Relaxed point defects in Al2WO6 (P321)

Each is one defect in a periodic cell, named by the atoms that it adds and removes. Nearby atoms may have rearranged, and its site needn't be the most stable one. Unless it was free, the lattice is the bulk crystal's, which may come from another functional.

One O vacancy (Al18O53W9, net moment 2 μB), relaxed in r2SCAN+U:
80
Lattice="8.2746 0 -4.3465 -4.1373 7.166 -4.3465 4.1373 7.166 4.3465" pbc="T T T"
Al 1.596 7.211 -6.568
Al 5.374 9.361 -6.551
Al 5.424 4.925 -6.464
O 1.402 5.573 -5.518
O 0.143 7.985 -5.491
O 4.07 10.243 -5.532
O 6.817 10.259 -5.465
O 5.474 3.271 -5.426
O 4.054 5.559 -5.365
O 6.895 5.566 -5.44
O 5.571 7.881 -5.368
O 2.79 8.013 -5.372
Al 6.754 2.28 -4.545
Al -1.144 7.187 -4.378
Al 2.624 9.741 -4.398
Al 2.668 4.638 -4.34
Al 7.12 7.106 -4.302
W 4.143 7.18 -4.349
Al 6.832 11.752 -4.313
O 8.187 1.571 -3.387
O 2.776 6.303 -3.314
O -2.692 6.407 -3.29
O 5.571 6.36 -3.308
O 4.056 8.755 -3.307
O 6.937 13.449 -3.326
O 5.636 1.612 -3.247
O 1.308 3.903 -3.235
O 4.121 4.045 -3.192
O 0.09 6.38 -3.218
O 8.421 6.424 -3.177
O -1.398 8.721 -3.199
O 6.88 8.721 -3.178
O 1.388 8.788 -3.21
O 5.459 11.042 -3.239
O 2.695 11.242 -3.237
O 8.251 11.164 -3.167
W 4.118 2.413 -2.194
W 0.002 4.77 -2.19
Al 1.58 7.175 -2.176
Al 9.846 7.183 -2.238
Al 5.38 9.38 -2.156
W -0.025 9.546 -2.157
W 4.142 11.968 -2.197
Al 1.279 12.093 -2.208
Al 1.297 2.214 -2.139
W 8.234 9.543 -2.147
W 8.351 4.818 -1.995
Al 5.252 5.053 -2.025
O -0.088 3.149 -1.152
O 5.595 3.405 -1.242
O 6.857 5.601 -1.177
O 4.094 10.354 -1.153
O 2.761 12.778 -1.164
O 2.616 3.107 -1.12
O 1.365 5.569 -1.141
O 9.759 5.645 -1.134
O 11.104 7.927 -1.117
O 0.102 7.955 -1.117
O 8.375 7.981 -1.096
O 6.815 10.274 -1.113
O 1.315 10.459 -1.135
O 1.449 0.701 -1.028
O 3.944 5.592 -0.982
O 5.53 7.89 -1.03
O 2.762 8.058 -1.015
O -0.057 12.679 -1.027
Al 2.604 4.587 0.005
Al 7.049 7.236 0.036
Al 2.635 9.761 -0.013
W 0.063 14.255 0.01
W 4.094 7.21 0.052
O 2.775 6.286 1.033
O 5.542 6.421 1.014
O 4.038 8.801 1.041
O 1.239 3.874 1.145
O 4.084 3.98 1.138
O 8.372 6.39 1.097
O 6.817 8.728 1.138
O 2.674 11.258 1.127
O 1.393 8.819 1.156
